Relaxed structures from a DFT study of the Al-terminated θ-CuAl2(110) / Si-terminated fluorite NiSi2(111) junction

They can include metastable forms and reference structures, such as a clean host or a free molecule. Learned potentials proposed many of the starting structures, and made any amorphous part.

The stack (Al40Cu24Ni28Si56), relaxed in r2SCAN under constraints:
148
Lattice="9.8376 0 0 -4.9188 8.6069 0 0 0 37" pbc="T T F"
Al 2.459 2.933 6.5
Al 7.378 2.933 6.5
Al 0 7.236 6.5
Al 4.919 7.236 6.5
Cu 1.23 0.781 7.23
Cu 3.689 0.781 7.23
Cu 6.149 0.781 7.23
Cu 8.608 0.781 7.23
Cu -1.23 5.085 7.23
Cu 1.23 5.085 7.23
Cu 3.689 5.085 7.23
Cu 6.149 5.085 7.23
Al 0 2.933 7.96
Al 4.919 2.933 7.96
Al -2.459 7.236 7.96
Al 2.459 7.236 7.96
Al 2.459 1.567 9.316
Al 7.378 1.567 9.316
Al 2.459 4.299 9.316
Al 7.378 4.299 9.316
Al 0 5.87 9.316
Al 4.919 5.87 9.316
Al 0 8.602 9.316
Al 4.919 8.602 9.316
Al 0 2.933 10.673
Al 4.919 2.933 10.673
Al -2.459 7.236 10.673
Al 2.459 7.236 10.673
Cu 1.211 0.74 11.381
Cu 8.625 0.746 11.414
Cu 3.702 0.759 11.384
Cu 6.175 0.767 11.417
Cu -1.215 5.097 11.371
Cu 1.223 5.143 11.41
Cu 3.684 5.121 11.428
Cu 6.141 5.081 11.431
Al 2.44 2.923 11.795
Al 7.413 2.936 12.061
Al 0.001 7.245 12.241
Al 4.917 7.231 12.249
Al 4.99 1.549 13.397
Al -2.487 8.569 13.434
Al -0.006 1.596 13.486
Al -0.018 4.369 13.526
Al -2.431 5.892 13.465
Al 7.399 0.043 13.576
Al 4.901 4.61 13.568
Al 2.428 5.905 13.59
Al 2.455 3.041 14.331
Al 7.364 3.06 14.698
Al 0.128 7.199 14.949
Al 4.852 7.321 15.034
Cu 3.757 0.798 15.365
Cu 4.866 2.98 15.402
Cu 1.273 0.83 15.555
Cu 8.578 0.926 15.608
Cu -1.347 5.119 15.577
Cu 1.344 4.979 15.664
Cu 2.454 7.22 16.012
Al -2.284 7.353 16.112
Al 6.203 1.015 16.175
Al -0.063 3.022 16.155
Al 5.876 5.073 16.153
Cu 2.604 2.681 16.595
Si 4.205 6.707 17.719
Si 4.811 2.947 17.786
Si 0.653 7.827 17.825
Si 2.049 0.598 17.877
Si 8.394 1.623 17.892
Si -2.056 5.344 17.875
Si 1.425 4.176 17.976
Ni 5.602 4.985 18.631
Ni 6.239 1.306 18.693
Ni -0.711 3.69 18.722
Ni 2.097 6.246 18.654
Ni -1.463 7.446 18.66
Ni -0.02 0.053 18.8
Ni 2.803 2.551 18.931
Si 6.982 3.325 19.421
Si -0.03 5.792 19.42
Si 4.166 0.858 19.494
Si 0.669 2.083 19.548
Si 3.514 4.628 19.467
Si -3.557 7.017 19.457
Si 2.763 8.271 19.458
Si -0.023 0.048 21.046
Si 6.276 1.294 20.988
Si -0.736 3.729 21.007
Si 5.597 4.986 20.958
Si 2.09 6.224 20.97
Si -1.439 7.439 20.97
Si 2.79 2.527 21.117
Ni 6.983 3.339 21.824
Ni -0.03 5.792 21.8
Ni 2.763 8.263 21.839
Ni 4.184 0.856 21.872
Ni 0.661 2.101 21.894
Ni 3.49 4.602 21.853
Ni -3.533 7.008 21.85
Si 2.068 0.449 22.646
Si 8.377 1.698 22.642
Si 4.88 2.927 22.634
Si 1.368 4.164 22.635
Si -2.139 5.374 22.638
Si 4.182 6.628 22.646
Si 0.662 7.828 22.645
Si 4.182 0.881 24.169
Si 0.669 2.11 24.169
Si 6.993 3.34 24.169
Si 3.479 4.569 24.169
Si -0.034 5.799 24.169
Si -3.547 7.029 24.169
Si 2.777 8.258 24.169
Ni 2.067 0.466 24.983
Ni 8.391 1.696 24.983
Ni 4.878 2.925 24.983
Ni 1.364 4.155 24.983
Ni -2.149 5.385 24.983
Ni 4.175 6.614 24.983
Ni 0.662 7.844 24.983
Si 9.79 0.052 25.797
Si 6.276 1.282 25.797
Si 2.763 2.511 25.797
Si -0.751 3.741 25.797
Si 5.574 4.97 25.797
Si 2.06 6.2 25.797
Si -1.453 7.429 25.797
Si 2.058 0.461 27.323
Si 8.382 1.69 27.323
Si 4.869 2.92 27.323
Si 1.355 4.149 27.323
Si -2.158 5.379 27.323
Si 4.166 6.608 27.323
Si 0.653 7.838 27.323
Ni 9.781 0.046 28.137
Ni 6.267 1.276 28.137
Ni 2.754 2.505 28.137
Ni -0.76 3.735 28.137
Ni 5.565 4.965 28.137
Ni 2.051 6.194 28.137
Ni -1.462 7.424 28.137
Si 4.152 0.861 28.951
Si 0.639 2.091 28.951
Si 6.963 3.321 28.951
Si 3.45 4.55 28.951
Si -0.064 5.78 28.951
Si -3.577 7.009 28.951
Si 2.747 8.239 28.951

The stack (Al40Cu24Ni28Si56), relaxed in r2SCAN under constraints:
148
Lattice="9.8376 0 0 -4.9188 8.6069 0 0 0 37" pbc="T T F"
Al 2.459 2.933 6.5
Al 7.378 2.933 6.5
Al 0 7.236 6.5
Al 4.919 7.236 6.5
Cu 1.23 0.781 7.23
Cu 3.689 0.781 7.23
Cu 6.149 0.781 7.23
Cu 8.608 0.781 7.23
Cu -1.23 5.085 7.23
Cu 1.23 5.085 7.23
Cu 3.689 5.085 7.23
Cu 6.149 5.085 7.23
Al 0 2.933 7.96
Al 4.919 2.933 7.96
Al -2.459 7.236 7.96
Al 2.459 7.236 7.96
Al 2.459 1.567 9.316
Al 7.378 1.567 9.316
Al 2.459 4.299 9.316
Al 7.378 4.299 9.316
Al 0 5.87 9.316
Al 4.919 5.87 9.316
Al 0 8.602 9.316
Al 4.919 8.602 9.316
Al 0 2.933 10.673
Al 4.919 2.933 10.673
Al -2.459 7.236 10.673
Al 2.459 7.236 10.673
Cu -1.243 5.071 11.345
Cu 1.237 0.795 11.396
Cu 3.672 0.812 11.376
Cu 6.133 0.789 11.407
Cu 8.614 0.76 11.386
Cu 1.236 5.093 11.402
Cu 3.702 5.079 11.416
Cu 6.146 5.062 11.411
Al -0.036 7.236 11.989
Al 7.391 2.924 12.126
Al 4.951 7.229 12.113
Al 2.454 2.944 12.18
Al 7.357 0.1 13.435
Al 0.007 1.587 13.443
Al -0.004 4.296 13.42
Al 4.89 1.542 13.491
Al 4.942 4.332 13.532
Al 2.459 5.731 13.487
Al -2.459 5.869 13.463
Al -2.491 8.595 13.472
Al -0.03 7.22 14.609
Al 7.307 2.965 14.81
Al 2.468 2.91 14.939
Al 4.927 7.246 14.866
Cu 2.426 7.269 15.422
Cu 3.683 0.701 15.523
Cu 8.576 0.801 15.492
Cu -1.145 5.111 15.474
Cu 1.194 0.795 15.597
Cu 3.697 5.058 15.628
Cu 6.15 5.141 15.648
Cu 4.958 2.924 15.75
Al -0.158 2.934 15.985
Al 6.051 0.652 16.133
Al 1.296 5.257 16.138
Al -2.343 7.175 16.133
Si 6.481 2.591 17.736
Si 2.904 3.78 17.693
Si 3.679 0.189 17.828
Si 0.129 1.209 17.799
Si -0.662 5.062 17.804
Si 5.7 6.296 17.778
Si 2.283 7.463 17.768
Ni 5.04 4.211 18.512
Ni 5.805 0.518 18.648
Ni -1.256 2.978 18.602
Ni 1.481 5.442 18.628
Ni 2.234 1.778 18.669
Ni -1.993 6.741 18.653
Ni 4.335 7.863 18.728
Si 4.377 2.181 19.337
Si 7.145 4.649 19.32
Si 3.618 5.813 19.347
Si 7.893 0.941 19.389
Si 0.829 3.398 19.382
Si 0.136 7.11 19.374
Si -3.386 8.346 19.413
Si 5.771 0.53 20.921
Si 2.236 1.777 20.928
Si -1.275 2.988 20.892
Si 5.046 4.218 20.853
Si 1.522 5.448 20.911
Si -1.976 6.698 20.924
Si 4.345 7.897 20.962
Ni 4.363 2.181 21.727
Ni 7.155 4.637 21.712
Ni 3.647 5.837 21.742
Ni 7.875 0.951 21.769
Ni 0.827 3.409 21.763
Ni 0.138 7.098 21.759
Ni -3.374 8.336 21.775
Si 3.664 0.138 22.542
Si 6.47 2.596 22.54
Si 2.951 3.808 22.545
Si -0.571 5.052 22.539
Si 5.761 6.273 22.536
Si 2.255 7.501 22.536
Si 0.143 1.366 22.552
Si 7.871 0.941 24.07
Si 4.357 2.171 24.07
Si 0.844 3.4 24.07
Si 7.168 4.63 24.07
Si 3.655 5.859 24.07
Si 0.141 7.089 24.07
Si -3.372 8.318 24.07
Ni 3.662 0.126 24.884
Ni 0.148 1.355 24.884
Ni 6.472 2.585 24.884
Ni 2.959 3.815 24.884
Ni -0.555 5.044 24.884
Ni 5.77 6.274 24.884
Ni 2.256 7.503 24.884
Si 5.777 0.54 25.698
Si 2.263 1.77 25.698
Si -1.25 2.999 25.698
Si 5.074 4.229 25.698
Si 1.56 5.458 25.698
Si -1.953 6.688 25.698
Si 4.371 7.918 25.698
Si 3.67 0.132 27.224
Si 0.157 1.361 27.224
Si 6.481 2.591 27.224
Si 2.968 3.82 27.224
Si -0.546 5.05 27.224
Si 5.779 6.279 27.224
Si 2.265 7.509 27.224
Ni 5.785 0.546 28.038
Ni 2.272 1.775 28.038
Ni -1.241 3.005 28.038
Ni 5.083 4.235 28.038
Ni 1.569 5.464 28.038
Ni -1.944 6.694 28.038
Ni 4.38 7.923 28.038
Si 7.9 0.96 28.852
Si 4.387 2.19 28.852
Si 0.874 3.419 28.852
Si -2.64 4.649 28.852
Si 3.684 5.879 28.852
Si 0.171 7.108 28.852
Si -3.343 8.338 28.852

The stack (Al40Cu24Ni28Si56), relaxed in r2SCAN under constraints:
148
Lattice="9.8376 0 0 -4.9188 8.6069 0 0 0 37" pbc="T T F"
Al 2.459 2.933 6.5
Al 7.378 2.933 6.5
Al 0 7.236 6.5
Al 4.919 7.236 6.5
Cu 1.23 0.781 7.23
Cu 3.689 0.781 7.23
Cu 6.149 0.781 7.23
Cu 8.608 0.781 7.23
Cu -1.23 5.085 7.23
Cu 1.23 5.085 7.23
Cu 3.689 5.085 7.23
Cu 6.149 5.085 7.23
Al 0 2.933 7.96
Al 4.919 2.933 7.96
Al -2.459 7.236 7.96
Al 2.459 7.236 7.96
Al 2.459 1.567 9.316
Al 7.378 1.567 9.316
Al 2.459 4.299 9.316
Al 7.378 4.299 9.316
Al 0 5.87 9.316
Al 4.919 5.87 9.316
Al 0 8.602 9.316
Al 4.919 8.602 9.316
Al 0 2.933 10.673
Al 4.919 2.933 10.673
Al -2.459 7.236 10.673
Al 2.459 7.236 10.673
Cu 1.212 0.771 11.356
Cu 3.682 0.786 11.415
Cu 6.146 0.795 11.418
Cu 8.602 0.763 11.402
Cu -1.216 5.101 11.392
Cu 1.217 5.108 11.376
Cu 3.684 5.081 11.399
Cu 6.161 5.069 11.392
Al 2.425 2.938 12.047
Al 7.408 2.935 12.089
Al 4.922 7.224 12.117
Al 0.006 7.247 12.162
Al 4.896 4.38 13.444
Al 4.862 1.41 13.515
Al -0.005 1.583 13.462
Al 0.011 4.319 13.487
Al -2.441 5.884 13.457
Al 2.462 5.864 13.469
Al -2.493 8.593 13.452
Al 2.474 8.601 13.498
Al 2.475 2.831 14.696
Al 7.396 2.963 14.825
Al 4.881 7.26 14.8
Al -0.089 7.24 14.892
Cu 4.906 2.931 15.449
Cu 1.257 0.784 15.492
Cu 6.127 5.1 15.486
Cu 6.131 0.777 15.564
Cu 8.591 0.853 15.59
Cu -1.247 5.096 15.602
Cu 1.284 5.066 15.55
Cu 3.735 0.756 16.066
Al 0.107 2.9 16.116
Al -2.62 7.244 16.085
Al 2.415 7.32 16.058
Al 3.656 4.897 16.175
Si 0.455 8.049 17.712
Si 1.955 0.69 17.786
Si 8.252 1.865 17.795
Si 4.842 3.068 17.784
Si 1.316 4.421 17.846
Si -2.212 5.423 17.817
Si 4.165 6.755 17.861
Ni 0.566 2.348 18.637
Ni -3.591 7.199 18.628
Ni 2.668 8.376 18.551
Ni 4.055 1.071 18.671
Ni 3.439 4.721 18.699
Ni -0.125 6.006 18.708
Ni 6.904 3.462 18.751
Si -0.123 0.263 19.327
Si 6.191 1.413 19.369
Si 2.687 2.712 19.392
Si -0.821 3.954 19.432
Si 5.548 5.141 19.418
Si 2.004 6.374 19.416
Si -1.522 7.627 19.421
Si 4.084 1.06 20.942
Si 0.581 2.305 20.926
Si -3.629 7.205 20.923
Si 2.682 8.421 20.885
Si 6.907 3.501 20.986
Si 3.405 4.739 20.965
Si -0.124 5.992 20.963
Ni -0.125 0.246 21.729
Ni 6.207 1.443 21.771
Ni 2.689 2.699 21.785
Ni -0.813 3.94 21.799
Ni 5.514 5.166 21.794
Ni 2.001 6.388 21.783
Ni -1.53 7.627 21.795
Si 1.984 0.658 22.568
Si 8.321 1.88 22.564
Si 4.811 3.107 22.561
Si 1.3 4.345 22.578
Si -2.217 5.58 22.579
Si 4.111 6.813 22.57
Si 0.591 8.025 22.577
Si -0.116 0.241 24.1
Si 6.208 1.471 24.1
Si 2.694 2.7 24.1
Si -0.819 3.93 24.1
Si 5.505 5.159 24.1
Si 1.992 6.389 24.1
Si -1.522 7.618 24.1
Ni 1.999 0.655 24.914
Ni 8.323 1.885 24.914
Ni 4.809 3.115 24.914
Ni 1.296 4.344 24.914
Ni -2.218 5.574 24.914
Ni 4.107 6.803 24.914
Ni 0.593 8.033 24.914
Si 4.114 1.07 25.728
Si 0.6 2.299 25.728
Si 6.924 3.529 25.728
Si 3.411 4.758 25.728
Si -0.103 5.988 25.728
Si -3.616 7.218 25.728
Si 2.708 8.447 25.728
Si 2.007 0.661 27.254
Si 8.332 1.891 27.254
Si 4.818 3.12 27.254
Si 1.305 4.35 27.254
Si -2.209 5.579 27.254
Si 4.116 6.809 27.254
Si 0.602 8.039 27.254
Ni 4.122 1.076 28.068
Ni 0.609 2.305 28.068
Ni 6.933 3.535 28.068
Ni 3.42 4.764 28.068
Ni -0.094 5.994 28.068
Ni -3.607 7.223 28.068
Ni 2.717 8.453 28.068
Si -0.087 0.26 28.882
Si 6.237 1.49 28.882
Si 2.724 2.719 28.882
Si -0.789 3.949 28.882
Si 5.535 5.179 28.882
Si 2.021 6.408 28.882
Si -1.492 7.638 28.882

The stack (Al40Cu24Ni28Si56), relaxed in r2SCAN under constraints:
148
Lattice="9.8376 0 0 -4.9188 8.6069 0 0 0 37" pbc="T T F"
Al 2.459 2.933 6.5
Al 7.378 2.933 6.5
Al 0 7.236 6.5
Al 4.919 7.236 6.5
Cu 1.23 0.781 7.23
Cu 3.689 0.781 7.23
Cu 6.149 0.781 7.23
Cu 8.608 0.781 7.23
Cu -1.23 5.085 7.23
Cu 1.23 5.085 7.23
Cu 3.689 5.085 7.23
Cu 6.149 5.085 7.23
Al 0 2.933 7.96
Al 4.919 2.933 7.96
Al -2.459 7.236 7.96
Al 2.459 7.236 7.96
Al 2.459 1.567 9.316
Al 7.378 1.567 9.316
Al 2.459 4.299 9.316
Al 7.378 4.299 9.316
Al 0 5.87 9.316
Al 4.919 5.87 9.316
Al 0 8.602 9.316
Al 4.919 8.602 9.316
Al 0 2.933 10.673
Al 4.919 2.933 10.673
Al -2.459 7.236 10.673
Al 2.459 7.236 10.673
Cu 1.208 0.741 11.381
Cu 3.695 0.769 11.37
Cu 6.167 0.777 11.429
Cu 8.616 0.752 11.399
Cu -1.223 5.09 11.362
Cu 1.222 5.131 11.424
Cu 3.69 5.121 11.438
Cu 6.137 5.075 11.441
Al 2.449 2.937 11.777
Al 7.418 2.94 12.111
Al -0.017 7.243 12.165
Al 4.912 7.231 12.255
Al 4.962 1.562 13.414
Al -2.483 8.539 13.423
Al 7.39 0.047 13.546
Al -0.037 1.569 13.473
Al -0.018 4.354 13.53
Al -2.43 5.869 13.467
Al 4.918 4.621 13.622
Al 2.373 5.871 13.576
Al 2.397 2.808 14.305
Al 7.308 3.092 14.764
Al 0.054 7.174 14.883
Al 4.852 7.287 15.016
Cu 3.749 0.734 15.374
Cu 4.844 2.985 15.471
Cu -1.306 5.086 15.533
Cu 1.259 0.787 15.556
Cu 8.568 0.927 15.573
Cu 2.38 7.267 15.823
Al 3.229 4.947 15.973
Al -0.001 3.05 16.119
Cu 5.933 5.186 16.09
Al -2.328 7.241 16.084
Al 6.187 0.98 16.174
Cu 2.639 2.59 16.599
Si 4.434 6.535 17.729
Si 4.955 2.794 17.849
Si -1.997 5.204 17.798
Si 0.799 7.652 17.767
Si 2.191 0.461 17.857
Si 8.52 1.486 17.86
Si 1.552 3.998 18.021
Ni 2.269 6.067 18.587
Ni -1.334 7.302 18.631
Ni 6.373 1.129 18.69
Ni -0.591 3.568 18.675
Ni 5.738 4.816 18.695
Ni -4.804 8.511 18.762
Ni 2.93 2.381 18.938
Si 7.124 3.16 19.404
Si 0.096 5.66 19.363
Si 2.896 8.101 19.418
Si 4.3 0.696 19.488
Si 0.78 1.935 19.527
Si 3.647 4.454 19.501
Si -3.41 6.861 19.459
Si 2.222 6.063 20.933
Si -1.31 7.284 20.949
Si 6.406 1.128 20.978
Si -0.613 3.581 20.975
Si 5.732 4.825 20.98
Si -4.817 8.493 21.016
Si 2.916 2.36 21.122
Ni 7.118 3.174 21.813
Ni 0.103 5.637 21.766
Ni -3.405 6.857 21.842
Ni 2.893 8.096 21.814
Ni 4.312 0.696 21.865
Ni 0.778 1.943 21.868
Ni 3.613 4.438 21.855
Si 2.193 0.295 22.634
Si 8.502 1.531 22.628
Si 5.012 2.765 22.621
Si 1.486 4.005 22.622
Si -2.006 5.217 22.616
Si 4.309 6.469 22.633
Si 0.792 7.666 22.63
Si 4.304 0.721 24.155
Si 0.79 1.951 24.155
Si 7.114 3.181 24.155
Si 3.601 4.41 24.155
Si 0.088 5.64 24.155
Si -3.426 6.869 24.155
Si 2.898 8.099 24.155
Ni 2.189 0.307 24.969
Ni 8.513 1.537 24.969
Ni 4.999 2.766 24.969
Ni 1.486 3.996 24.969
Ni -2.027 5.225 24.969
Ni 4.297 6.455 24.969
Ni 0.783 7.684 24.969
Si 6.398 1.122 25.783
Si 2.884 2.352 25.783
Si -0.629 3.581 25.783
Si 5.695 4.811 25.783
Si 2.182 6.041 25.783
Si -1.332 7.27 25.783
Si -4.845 8.5 25.783
Si 2.18 0.301 27.309
Si 8.504 1.531 27.309
Si 4.99 2.76 27.309
Si 1.477 3.99 27.309
Si -2.036 5.22 27.309
Si 4.288 6.449 27.309
Si 0.774 7.679 27.309
Ni 6.389 1.117 28.123
Ni 2.875 2.346 28.123
Ni -0.638 3.576 28.123
Ni 5.686 4.805 28.123
Ni 2.173 6.035 28.123
Ni -1.341 7.264 28.123
Ni -4.854 8.494 28.123
Si 4.274 0.702 28.937
Si 0.76 1.932 28.937
Si 7.085 3.161 28.937
Si 3.571 4.391 28.937
Si 0.058 5.62 28.937
Si -3.456 6.85 28.937
Si 2.869 8.08 28.937

The stack (Al42Cu25Ni28Si56), relaxed in r2SCAN under constraints:
151
Lattice="9.8376 0 0 -4.9188 8.6069 0 0 0 37" pbc="T T F"
Al 2.459 2.933 6.5
Al 7.378 2.933 6.5
Al 0 7.236 6.5
Al 4.919 7.236 6.5
Cu 1.23 0.781 7.23
Cu 3.689 0.781 7.23
Cu 6.149 0.781 7.23
Cu 8.608 0.781 7.23
Cu -1.23 5.085 7.23
Cu 1.23 5.085 7.23
Cu 3.689 5.085 7.23
Cu 6.149 5.085 7.23
Al 0 2.933 7.96
Al 4.919 2.933 7.96
Al -2.459 7.236 7.96
Al 2.459 7.236 7.96
Al 2.459 1.567 9.316
Al 7.378 1.567 9.316
Al 2.459 4.299 9.316
Al 7.378 4.299 9.316
Al 0 5.87 9.316
Al 4.919 5.87 9.316
Al 0 8.602 9.316
Al 4.919 8.602 9.316
Al 0 2.933 10.673
Al 4.919 2.933 10.673
Al -2.459 7.236 10.673
Al 2.459 7.236 10.673
Cu 1.235 0.793 11.403
Cu 3.683 0.76 11.394
Cu 6.111 0.766 11.446
Cu 8.588 0.773 11.375
Cu -1.217 5.108 11.376
Cu 3.679 5.065 11.388
Cu 6.155 5.085 11.396
Cu 1.222 5.1 11.471
Al 7.4 2.947 11.934
Al 4.92 7.229 11.866
Al 2.474 2.912 12.078
Al -0.059 7.239 12.267
Al -0.026 1.481 13.442
Al 7.264 0.042 13.495
Al -0.043 4.328 13.503
Al 4.941 4.309 13.483
Al -2.407 5.83 13.523
Al 2.421 5.766 13.534
Al -2.409 8.574 13.539
Al 4.856 1.535 13.581
Al 4.843 7.222 14.416
Al 7.273 2.927 14.535
Al 2.593 2.961 14.728
Al -0.184 7.228 15.036
Cu 1.126 0.481 15.548
Cu 8.409 0.86 15.503
Cu 3.738 5.199 15.516
Cu 2.298 7.252 15.707
Cu 3.712 0.792 15.78
Al 0.051 2.826 15.796
Cu -1.139 5.026 15.776
Al 6.177 5.213 15.934
Al 6.06 0.713 16.591
Al 1.388 5.142 16.623
Al 4.577 3.155 16.674
Cu -2.267 7.136 16.724
Cu 7.686 2.943 16.86
Al 4.46 7.608 16.897
Cu 2.085 2.158 17.011
Si -0.818 4.975 18.222
Si 3.477 0.136 18.257
Si 0.022 1.321 18.266
Si 2.083 7.391 18.254
Si 2.773 3.745 18.535
Si 5.696 6.122 18.451
Si 6.286 2.482 18.581
Ni 5.623 0.419 19.191
Ni -1.406 2.919 19.247
Ni 1.345 5.39 19.155
Ni 4.205 7.817 19.216
Ni 4.89 4.114 19.284
Ni -2.096 6.633 19.255
Ni 2.08 1.683 19.366
Si 7.741 0.848 19.99
Si 4.204 2.044 20.046
Si 0.67 3.356 20.016
Si 7.043 4.574 20.006
Si 3.479 5.786 19.979
Si -0.008 7.023 19.963
Si -3.518 8.245 20.01
Si 5.621 0.429 21.505
Si -1.41 2.914 21.528
Si 1.368 5.382 21.484
Si -2.105 6.622 21.526
Si 4.21 7.829 21.518
Si 2.083 1.677 21.594
Si 4.904 4.137 21.56
Ni 3.488 5.784 22.344
Ni 7.727 0.866 22.356
Ni 4.225 2.079 22.381
Ni 0.693 3.342 22.379
Ni 7.026 4.563 22.358
Ni 0.002 7.016 22.368
Ni -3.529 8.229 22.385
Si 3.514 0.039 23.168
Si -0.002 1.283 23.167
Si 6.334 2.509 23.165
Si 2.813 3.737 23.162
Si -0.704 4.979 23.171
Si 5.611 6.19 23.164
Si 2.108 7.428 23.169
Si 7.729 0.859 24.69
Si 4.216 2.089 24.69
Si 0.702 3.318 24.69
Si 7.026 4.548 24.69
Si 3.513 5.777 24.69
Si -0.001 7.007 24.69
Si -3.514 8.237 24.69
Ni 3.52 0.044 25.504
Ni 0.006 1.274 25.504
Ni 6.331 2.503 25.504
Ni 2.817 3.733 25.504
Ni -0.696 4.962 25.504
Ni 5.628 6.192 25.504
Ni 2.114 7.421 25.504
Si 5.635 0.458 26.318
Si 2.121 1.688 26.318
Si -1.392 2.917 26.318
Si 4.932 4.147 26.318
Si 1.419 5.377 26.318
Si -2.095 6.606 26.318
Si 4.229 7.836 26.318
Si 3.529 0.05 27.844
Si 0.015 1.279 27.844
Si 6.339 2.509 27.844
Si 2.826 3.738 27.844
Si -0.687 4.968 27.844
Si 5.637 6.198 27.844
Si 2.123 7.427 27.844
Ni 5.644 0.464 28.658
Ni 2.13 1.694 28.658
Ni -1.383 2.923 28.658
Ni 4.941 4.153 28.658
Ni 1.428 5.382 28.658
Ni -2.086 6.612 28.658
Ni 4.238 7.841 28.658
Si 7.759 0.878 29.472
Si 4.245 2.108 29.472
Si 0.732 3.338 29.472
Si 7.056 4.567 29.472
Si 3.543 5.797 29.472
Si 0.029 7.026 29.472
Si -3.484 8.256 29.472

The stack (Al42Cu25Ni28Si56), relaxed in r2SCAN under constraints:
151
Lattice="9.8376 0 0 -4.9188 8.6069 0 0 0 37" pbc="T T F"
Al 2.459 2.933 6.5
Al 7.378 2.933 6.5
Al 0 7.236 6.5
Al 4.919 7.236 6.5
Cu 1.23 0.781 7.23
Cu 3.689 0.781 7.23
Cu 6.149 0.781 7.23
Cu 8.608 0.781 7.23
Cu -1.23 5.085 7.23
Cu 1.23 5.085 7.23
Cu 3.689 5.085 7.23
Cu 6.149 5.085 7.23
Al 0 2.933 7.96
Al 4.919 2.933 7.96
Al -2.459 7.236 7.96
Al 2.459 7.236 7.96
Al 2.459 1.567 9.316
Al 7.378 1.567 9.316
Al 2.459 4.299 9.316
Al 7.378 4.299 9.316
Al 0 5.87 9.316
Al 4.919 5.87 9.316
Al 0 8.602 9.316
Al 4.919 8.602 9.316
Al 0 2.933 10.673
Al 4.919 2.933 10.673
Al -2.459 7.236 10.673
Al 2.459 7.236 10.673
Cu 1.235 0.8 11.405
Cu 3.675 0.78 11.389
Cu 6.115 0.762 11.438
Cu 8.6 0.774 11.381
Cu -1.212 5.095 11.37
Cu 3.688 5.077 11.406
Cu 6.169 5.075 11.394
Cu 1.229 5.105 11.474
Al 7.394 2.932 11.939
Al 4.931 7.231 11.904
Al 2.474 2.925 12.115
Al -0.051 7.244 12.181
Al 7.314 0.171 13.478
Al -0.015 1.463 13.52
Al 4.828 1.611 13.506
Al 0.01 4.242 13.499
Al 4.947 4.399 13.539
Al -2.404 5.829 13.495
Al -2.494 8.554 13.509
Al 2.466 5.692 13.559
Al 7.34 2.968 14.539
Al 4.782 7.242 14.467
Al 2.485 3.008 14.755
Al -0.214 7.199 14.997
Cu 2.287 7.284 15.399
Cu 3.651 0.772 15.54
Cu -1.151 4.997 15.581
Cu 1.127 0.458 15.696
Cu 8.312 0.91 15.683
Cu 3.723 5.255 15.845
Al 0.033 2.858 16.013
Al 6.252 5.246 15.966
Al 4.819 2.942 16.149
Al 5.891 0.439 16.685
Al 1.234 5.38 16.66
Cu -2.026 7.12 16.823
Cu 7.503 3.011 16.905
Al 4.341 7.658 16.938
Cu 2.261 2.175 17.041
Si 7.817 0.997 18.338
Si -0.031 7.123 18.346
Si -3.403 8.447 18.303
Si 3.55 5.726 18.362
Si 4.255 2.193 18.528
Si 0.754 3.4 18.498
Si 7.025 4.716 18.471
Ni 5.696 0.517 19.228
Ni 1.408 5.479 19.212
Ni 4.261 7.912 19.243
Ni -1.382 3.016 19.272
Ni -2.092 6.749 19.307
Ni 2.151 1.783 19.406
Ni 4.946 4.236 19.387
Si 0.015 1.355 20.03
Si -0.704 5.079 20.001
Si 2.146 7.486 20.006
Si 3.579 0.146 20.056
Si 6.352 2.578 20.051
Si 2.82 3.848 20.078
Si 5.642 6.293 20.053
Si 5.667 0.541 21.545
Si 1.417 5.482 21.536
Si 4.238 7.919 21.544
Si 2.132 1.778 21.636
Si -1.391 3.01 21.555
Si 4.942 4.246 21.627
Si -2.091 6.718 21.574
Ni 3.555 0.141 22.419
Ni 0 1.361 22.401
Ni 6.343 2.588 22.419
Ni 2.809 3.845 22.427
Ni -0.693 5.059 22.382
Ni 5.64 6.299 22.425
Ni 2.13 7.508 22.396
Si 7.735 0.946 23.213
Si 4.226 2.193 23.208
Si 0.696 3.416 23.202
Si 7.038 4.643 23.203
Si 3.524 5.88 23.216
Si 0.017 7.097 23.204
Si -3.496 8.339 23.205
Si 3.523 0.145 24.732
Si 0.009 1.375 24.732
Si 6.333 2.605 24.732
Si 2.82 3.834 24.732
Si -0.693 5.064 24.732
Si 5.631 6.293 24.732
Si 2.117 7.523 24.732
Ni 7.732 0.961 25.546
Ni 4.218 2.19 25.546
Ni 0.705 3.42 25.546
Ni 7.029 4.649 25.546
Ni 3.516 5.879 25.546
Ni 0.002 7.108 25.546
Ni -3.511 8.338 25.546
Si 5.617 0.546 26.36
Si 2.103 1.776 26.36
Si -1.41 3.005 26.36
Si 4.914 4.235 26.36
Si 1.401 5.465 26.36
Si -2.113 6.694 26.36
Si 4.211 7.924 26.36
Si 7.723 0.955 27.886
Si 4.209 2.184 27.886
Si 0.696 3.414 27.886
Si 7.02 4.644 27.886
Si 3.507 5.873 27.886
Si -0.007 7.103 27.886
Si -3.52 8.332 27.886
Ni 5.608 0.541 28.7
Ni 2.095 1.77 28.7
Ni -1.419 3 28.7
Ni 4.905 4.229 28.7
Ni 1.392 5.459 28.7
Ni -2.122 6.688 28.7
Ni 4.203 7.918 28.7
Si 3.493 0.126 29.514
Si -0.02 1.356 29.514
Si 6.304 2.585 29.514
Si 2.79 3.815 29.514
Si -0.723 5.044 29.514
Si 5.601 6.274 29.514
Si 2.088 7.504 29.514
